Relaxed structures from a DFT study of these cases:
- an O vacancy near the interface of amorphous Al2O3 on amorphous InGaZn4O7
- an O vacancy with added 2 F near the interface of amorphous Al2O3 on amorphous InGaZn4O7

They can include metastable forms and reference structures, such as a clean host or a free molecule. Learned potentials proposed many of the starting structures, and made any amorphous part.

A periodic cell (Al52F2Ga11In11O154Zn44), relaxed in HSE06:
274
Lattice="11 0 0 0 11 0 0 0 25.5228" pbc="T T T"
O 2.202 0.317 0.023
Al 3.646 1.333 0.083
Zn 3.631 4.381 0.107
Zn 0.569 1.314 0.216
O 5.584 3.916 0.201
O 8.607 7.787 0.174
Zn 5.12 8.647 0.339
Al 10.718 4.598 0.354
Zn 2.285 6.97 0.359
Zn 10.559 7.939 0.423
Ga 6.664 0.508 0.502
O 7.032 9.742 0.565
In 7.61 5.838 0.666
O 3.234 8.839 0.765
Zn 8.649 2.286 1.436
O 6.033 7.217 1.396
O 3.025 5.625 1.451
O 4.01 1.859 1.727
O 10.453 1.547 1.848
O 6.899 1.357 2.115
O 7.811 3.969 2.076
O 10.891 4.5 2.135
O 0.884 7.626 2.078
In 7.763 8.46 2.105
In 5.764 3.2 2.29
Zn 4.501 6.541 2.382
O 8.651 6.585 2.539
Zn 1.382 5.73 2.576
Zn 2.391 8.912 2.613
Zn 10.76 10.892 2.83
O 9.549 9.366 2.938
O 1.711 10.69 3.03
Ga 3.075 0.963 3.068
Zn 0.355 2.803 3.156
O 4.909 4.887 3.312
Zn 10.509 7.709 3.537
In 8.957 4.835 3.644
O 3.814 7.92 3.623
O 6.961 9.572 3.635
O 2.199 2.462 3.79
O 4.429 0.015 3.853
Zn 6.331 0.633 3.852
O 5.549 2.538 4.382
O 1.979 5.475 4.441
Zn 5.278 8.971 4.455
In 3.454 3.877 4.627
Ga 8.648 10.002 4.585
O 10.218 3.388 4.687
O 10.28 0.146 4.791
Zn 5.759 5.752 4.845
O 0.932 8.365 4.851
O 9.983 6.293 5.005
Zn 2.622 7.324 5.082
O 7.587 5.042 5.281
Zn 0.995 10.298 5.296
O 7.672 0.404 5.361
O 6.35 7.391 5.592
Zn 4.296 0.536 5.725
In 0.405 4.831 5.723
O 8.938 8.609 5.745
Zn 9.422 1.562 5.902
Ga 8.123 6.863 5.923
O 4.649 4.66 6.078
O 2.445 0.259 6.188
In 6.456 3.252 6.18
O 5.041 9.761 6.219
In 10.74 7.922 6.591
O 1.827 3.6 6.658
O 3.268 7.736 6.85
Zn 6.627 10.792 6.913
Zn 1.529 1.678 7.015
O 5.409 1.467 7.062
O 8.185 2.469 7.114
Zn 5.361 8.146 7.258
O 0.575 6.158 7.407
O 0.776 9.497 7.38
Zn 2.865 9.623 7.404
O 10.7 1.49 7.545
O 8.779 6.937 7.723
Zn 4.676 5.127 7.966
O 6.233 4.033 8.191
Zn 2.335 6.791 8.218
O 6.714 9.6 8.432
Zn 9.691 2.874 8.499
Ga 1.97 3.838 8.519
Zn 4.245 1.226 8.607
O 5.59 6.753 8.567
Zn 0.026 10.827 8.553
Zn 6.962 2.338 8.768
O 2.542 2.114 8.862
Zn 10.235 5.726 8.91
Zn 7.25 5.581 8.957
O 3.854 10.334 8.958
O 3.107 5.127 9.101
In 8.288 8.491 9.143
O 8.801 4.473 9.31
O 0.388 3.994 9.4
O 9.499 10.106 9.595
O 2.352 7.707 9.857
O 5.661 1.455 9.996
O 8.543 2.042 10.018
Zn 5.668 10.263 10.107
O 1.145 10.941 10.143
O 10.441 7.096 10.257
O 7.498 7.084 10.444
Zn 5.457 7.323 10.407
Ga 8.609 0.365 10.736
In 2.795 9.594 10.661
In 2.101 1.659 10.936
Ga 8.428 3.649 11.074
Ga 1.075 7.224 11.054
O 6.64 4.075 11.201
Zn 3.43 5.09 11.235
O 4.711 8.875 11.284
Zn 10.786 9.928 11.308
O 7.213 10.388 11.272
Ga 5.421 2.652 11.374
O 3.652 3.164 11.395
Zn 0.363 4.359 11.355
Zn 9 6.935 11.716
O 9.566 4.893 11.847
O 4.866 6.187 11.941
O 3.105 0.192 11.997
O 1.655 5.716 12.029
O 1.167 8.777 12.016
O 9.852 0.419 12.057
O 0.748 2.644 12.157
Zn 6.508 5.447 12.613
O 9.374 8.674 12.555
O 8.485 2.528 12.847
Zn 7.697 9.554 12.924
Zn 4.577 7.87 13.03
Ga 10.23 1.926 13.083
O 5.749 2.33 13.168
F 5.385 10.92 13.399
Al 3.681 0.152 13.616
O 7.974 6.292 13.593
Zn 10.955 8.554 13.626
Zn 9.569 5.201 13.802
O 2.889 7.398 13.931
Ga 7.261 1.774 14.005
Al 1.86 5.957 13.97
O 6.364 8.467 14.048
Zn 4.276 3.112 14.11
O 0.084 6.64 14.127
Zn 1.564 2.618 14.17
O 2.733 4.366 14.195
O 0.198 1.128 14.379
O 3.157 1.535 14.45
O 10.521 3.676 14.375
F 6.086 4.612 14.413
O 7.405 10.852 14.526
O 3.924 9.729 14.681
Al 7.525 7.381 14.949
O 1.102 9.447 14.921
Al 5.735 9.927 15.097
Al 2.667 8.625 15.174
Al 0.328 10.907 15.561
O 7.821 1.933 15.803
O 9.047 7.809 15.803
O 1.577 5.861 15.859
Al 0.014 6.733 15.964
O 9.679 10.398 16.041
Al 8.149 0.225 16.085
O 4.649 3.346 16.09
Al 10.748 3.807 16.091
Al 2.878 4.515 16.089
Al 5.801 4.93 16.129
O 4.224 5.79 16.065
O 1.469 3.225 16.223
O 6.699 6.526 16.228
O 5.376 0.293 16.449
O 9.988 5.411 16.514
O 6.391 9.049 16.611
O 2.948 8.188 16.819
O 0.896 0.466 17.043
Al 4.845 1.882 17.05
O 7.336 4.262 16.98
Al 9.677 8.923 17.006
O 0.215 8.067 17.171
O 9.834 2.917 17.251
Al 1.597 1.937 17.432
Al 7.922 2.625 17.511
Al 3.494 6.519 17.531
Al 8.537 5.4 17.561
O 7.681 0.11 17.782
Al 6.399 7.547 17.764
O 3.287 1.592 17.884
O 3.013 4.715 17.887
Al 6.043 10.324 17.908
O 6.129 2.432 18.196
Al 1.709 8.521 18.168
O 5.048 6.563 18.483
O 7.775 6.659 18.553
O 9.343 9.472 18.66
O 2.395 7.059 18.808
O 2.301 10.056 18.837
O 1.061 2.848 18.851
O 5.915 8.879 19.007
O 8.736 1.974 19.102
Al 10.181 3.08 19.095
O 9.207 4.628 19.093
Al 8.885 0.204 19.242
Al 3.339 0.4 19.212
O 5.095 0.207 19.272
Al 2.434 3.973 19.323
Al 5.72 3.146 19.735
O 0.672 8.602 19.869
Al 9.959 8.581 20.026
O 3.905 3.14 20.078
O 6.512 4.712 20.087
Al 5.303 5.983 20.134
O 10.633 0.318 20.226
O 1.319 5.123 20.151
Al 8.233 5.663 20.157
Al 1.159 10.257 20.342
Al 2.323 6.697 20.469
O 9.36 7.046 20.454
Al 5.056 8.686 20.557
O 7.735 10.85 20.575
O 2.425 0.53 20.749
Al 6.082 0.405 20.821
O 3.763 5.613 20.828
O 10.593 3.025 20.935
O 3.358 8.291 21.014
O 5.844 2.109 21.15
O 5.942 7.249 21.204
Al 0.697 4.257 21.502
O 9.532 9.224 21.638
O 5.276 10.054 21.624
Al 10.748 1.427 21.678
Al 4.16 2.687 21.867
O 8.459 5.565 22.023
O 2.322 3.673 22.158
O 1.885 6.6 22.186
Al 9.075 7.319 22.184
Al 8.401 10.516 22.229
O 0.951 10.107 22.277
Al 2.35 0.337 22.548
O 9.238 1.151 22.521
Al 3.401 5.326 22.638
O 3.943 1.166 22.776
Al 3.028 8.077 22.779
O 4.771 4.069 22.885
O 6.846 0.35 23.011
O 1.058 1.615 22.967
O 10.866 4.778 22.989
O 7.694 7.942 23.035
Al 6.031 7.254 23.102
O 4.272 6.856 23.239
O 10.495 7.51 23.24
Al 9.011 4.593 23.347
Al 10.643 9.335 23.332
O 7.61 3.399 23.406
Al 5.08 10.614 23.368
O 3.257 9.863 23.475
Al 7.917 1.676 23.56
Al 0.853 6.358 23.672
Al 1.692 3.251 23.858
O 8.996 9.976 23.883
Al 6.106 4.225 24.032
O 5.792 8.909 24.059
O 2.333 5.095 24.151
O 6.595 5.892 24.212
O 1.963 7.877 24.222
Al 7.748 8.917 24.558
O 3.058 2.736 24.834
O 0.33 9.569 25.036
Al 2.149 9.584 25.006
O 5.066 0.417 25.086
O 9.116 4.758 25.126
O 0.429 3.161 25.153
O 8.033 1.49 25.28
O 0.369 6.165 25.425

A periodic cell (Al52F2Ga11In11O154Zn44, charge +2), relaxed in HSE06:
274
Lattice="11 0 0 0 11 0 0 0 25.5228" pbc="T T T"
Al 3.631 1.336 0.023
Zn 3.528 4.357 0.047
Zn 0.565 1.337 0.211
O 5.495 3.903 0.169
O 8.567 7.744 0.16
Al 10.7 4.564 0.315
Zn 2.215 7.023 0.431
Zn 10.517 7.902 0.404
Zn 5.103 8.641 0.381
Ga 6.656 0.494 0.503
O 7.018 9.725 0.558
In 7.583 5.823 0.696
O 3.215 8.858 0.778
Zn 8.614 2.31 1.414
O 2.98 5.598 1.404
O 6.021 7.196 1.415
O 3.932 1.882 1.676
O 10.425 1.558 1.821
O 6.86 1.372 2.1
O 7.753 3.989 2.068
O 10.869 4.461 2.097
O 0.876 7.602 2.07
In 7.748 8.457 2.107
In 5.706 3.196 2.255
Zn 4.45 6.525 2.349
Zn 1.347 5.683 2.561
O 8.677 6.597 2.556
Zn 2.355 8.929 2.617
Zn 10.7 10.904 2.807
O 9.524 9.361 2.95
Ga 3.038 0.972 3.038
O 1.662 10.703 3.026
Zn 0.318 2.793 3.156
O 4.861 4.88 3.277
Zn 10.472 7.686 3.5
In 8.918 4.826 3.645
O 3.784 7.917 3.591
O 6.944 9.595 3.615
O 4.385 0.023 3.83
Zn 6.295 0.65 3.846
O 2.161 2.453 3.794
O 5.499 2.548 4.356
O 1.938 5.461 4.435
Zn 5.257 8.978 4.399
In 3.436 3.865 4.589
Ga 8.616 10.006 4.593
O 10.186 3.404 4.681
O 10.246 0.163 4.788
Zn 5.736 5.734 4.793
O 0.9 8.384 4.822
O 9.936 6.316 5.028
Zn 2.583 7.318 5.033
Zn 0.984 10.326 5.217
O 7.549 5.024 5.275
O 7.644 0.426 5.35
O 6.32 7.382 5.513
Zn 4.239 0.499 5.718
In 0.361 4.842 5.724
O 8.879 8.633 5.8
Zn 9.369 1.548 5.922
Ga 8.083 6.864 5.904
O 4.611 4.663 6.05
O 2.385 0.265 6.204
In 6.405 3.249 6.168
O 5.067 9.764 6.176
In 10.718 7.942 6.545
O 1.743 3.595 6.699
O 3.202 7.758 6.805
Zn 6.603 10.813 6.905
O 5.343 1.483 7.04
Zn 1.439 1.683 6.985
O 8.134 2.473 7.127
Zn 5.253 8.117 7.134
O 0.507 6.174 7.421
O 0.698 9.499 7.421
Zn 2.731 9.616 7.446
O 10.647 1.486 7.608
O 8.661 6.881 7.736
Zn 4.641 5.145 7.921
O 6.189 4.054 8.199
Zn 2.276 6.815 8.177
Zn 9.614 2.868 8.529
Ga 1.883 3.859 8.537
O 5.563 6.793 8.473
O 6.751 9.725 8.482
Zn 4.153 1.227 8.558
Zn 10.974 10.819 8.618
Zn 6.901 2.342 8.755
Zn 7.247 5.63 8.844
Zn 10.159 5.722 8.922
O 3.775 10.357 8.915
O 2.513 2.184 8.984
O 3.065 5.15 9.066
In 8.267 8.503 9.107
O 8.72 4.458 9.363
O 0.333 4.046 9.462
O 9.478 10.077 9.698
O 2.296 7.826 9.768
O 5.588 1.442 9.95
O 8.472 2.021 10.049
Zn 5.695 10.338 10.083
O 1.103 10.947 10.232
O 10.359 7.086 10.296
Zn 5.447 7.437 10.269
O 7.465 7.117 10.435
In 2.801 9.681 10.68
Ga 8.554 0.356 10.797
Ga 1.03 7.315 10.942
In 1.986 1.703 10.977
Zn 3.48 5.139 11.043
Ga 8.327 3.612 11.097
O 4.72 8.978 11.209
Ga 5.372 2.481 11.422
O 6.539 3.926 11.411
Zn 0.266 4.421 11.411
Zn 10.757 9.906 11.399
O 7.153 10.429 11.402
O 3.69 3.275 11.67
O 4.829 6.3 11.762
Zn 8.932 6.997 11.772
O 3.251 0.376 11.948
O 9.45 4.854 11.905
O 1.67 5.81 11.92
O 9.82 0.403 12.105
O 1.197 8.76 12.063
O 0.631 2.678 12.204
Zn 6.417 5.535 12.526
O 9.428 8.678 12.723
O 8.287 2.399 12.926
Zn 4.767 7.984 12.902
Zn 7.769 9.661 13.04
O 5.489 1.649 13.132
Ga 10.045 1.897 13.151
Al 3.965 0.641 13.505
O 7.878 6.391 13.536
Al 2.031 6.196 13.656
Zn 4.126 3.378 13.758
Zn 9.146 4.95 13.832
Zn 0.04 8.571 13.755
O 3.136 7.544 13.933
Zn 1.408 2.648 14.109
F 5.257 4.997 14.143
O 6.334 8.521 14.068
O 2.542 4.593 14.249
Ga 7.013 2.046 14.326
O 3.119 1.837 14.432
O 10.423 3.727 14.416
O 0.525 6.754 14.426
O 4.168 10.093 14.408
O 0.09 1.216 14.457
F 7.399 4.096 14.545
O 7.189 10.874 14.633
O 1.269 9.66 14.889
Al 7.422 7.385 14.976
Al 2.867 8.95 14.972
Al 5.772 9.895 15.266
O 5.551 2.857 15.557
Al 0.351 10.995 15.618
Al 6.2 4.616 15.841
O 8.09 1.853 15.908
Al 2.644 4.436 16.005
O 8.836 7.781 15.963
O 9.731 10.308 15.974
Al 8.198 0.144 16.085
Al 10.655 3.756 16.114
O 6.474 6.399 16.084
Al 0.419 6.646 16.182
O 1.373 3.259 16.284
O 4.369 5.054 16.481
O 2.013 5.958 16.535
O 5.355 0.178 16.587
O 10.225 5.443 16.645
O 3.158 8.37 16.626
O 6.319 8.906 16.653
Al 4.952 1.886 16.963
O 7.565 4.25 17.034
Al 9.69 8.866 17.003
O 0.862 0.605 17.107
O 0.332 8.152 17.115
O 3.82 3.958 17.32
O 9.918 2.953 17.402
Al 3.493 6.69 17.369
Al 1.661 2.018 17.576
Al 8.029 2.582 17.562
Al 8.738 5.373 17.67
Al 6.392 7.42 17.725
O 3.371 1.556 17.839
O 7.749 10.915 17.788
Al 1.868 8.65 17.96
Al 6.077 10.23 17.988
O 6.213 2.397 18.157
O 4.962 6.53 18.399
O 7.773 6.594 18.513
O 2.474 7.186 18.695
O 9.534 9.427 18.684
O 2.279 10.089 18.816
O 1.252 2.949 19.026
O 5.929 8.773 19.033
O 8.786 1.889 19.123
Al 3.408 0.401 19.215
Al 10.204 3.071 19.189
O 9.226 4.618 19.235
O 5.153 0.145 19.349
Al 8.957 0.121 19.253
Al 5.802 3.069 19.7
Al 2.45 3.978 20.048
O 6.445 4.69 20.037
Al 5.176 5.912 20.049
O 1.098 5.319 20.079
O 0.78 8.45 20.063
Al 10.04 8.528 20.082
O 4.01 2.999 20.187
Al 8.132 5.671 20.186
O 10.717 0.284 20.257
Al 2.022 6.951 20.365
Al 1.226 10.197 20.404
O 9.314 7.038 20.462
O 3.565 5.477 20.609
Al 5.054 8.619 20.56
O 7.81 10.747 20.579
O 2.514 0.44 20.765
Al 6.172 0.295 20.883
O 10.531 3.033 20.977
O 3.337 8.289 20.988
O 6.066 2.048 21.127
O 5.865 7.117 21.156
Al 0.388 4.491 21.442
Al 10.777 1.423 21.687
O 9.6 9.203 21.666
O 5.344 9.937 21.661
Al 4.5 2.539 21.892
O 2.072 3.818 21.902
O 8.356 5.582 22.026
O 1.849 6.631 22.144
Al 9.052 7.319 22.198
O 0.999 10.081 22.33
Al 8.448 10.47 22.252
O 9.271 1.119 22.542
Al 3.295 5.32 22.52
Al 2.413 0.307 22.556
O 4.059 1.09 22.751
O 4.721 4.047 22.815
Al 3.014 8.051 22.762
O 1.14 1.618 22.889
O 6.868 0.305 22.987
O 10.705 4.871 22.998
O 7.644 7.971 22.974
O 4.243 6.782 23.138
Al 6.008 7.2 23.07
O 10.469 7.501 23.269
O 7.535 3.375 23.404
Al 8.875 4.633 23.386
Al 10.658 9.315 23.36
Al 5.108 10.52 23.392
Al 7.922 1.657 23.549
O 3.287 9.826 23.475
Al 1.659 3.229 23.728
Al 0.838 6.358 23.676
O 8.998 9.934 23.906
Al 6.036 4.219 24.03
O 2.263 5.023 24.024
O 5.764 8.832 24.09
O 6.597 5.864 24.187
O 1.982 7.838 24.227
Al 7.719 8.884 24.552
O 3.055 2.709 24.688
Al 2.146 9.57 24.995
O 5.06 0.389 25.083
O 0.411 3.148 25.057
O 0.334 9.52 25.06
O 9.064 4.723 25.156
O 8.019 1.474 25.27
O 0.359 6.136 25.418
O 2.182 0.323 25.469
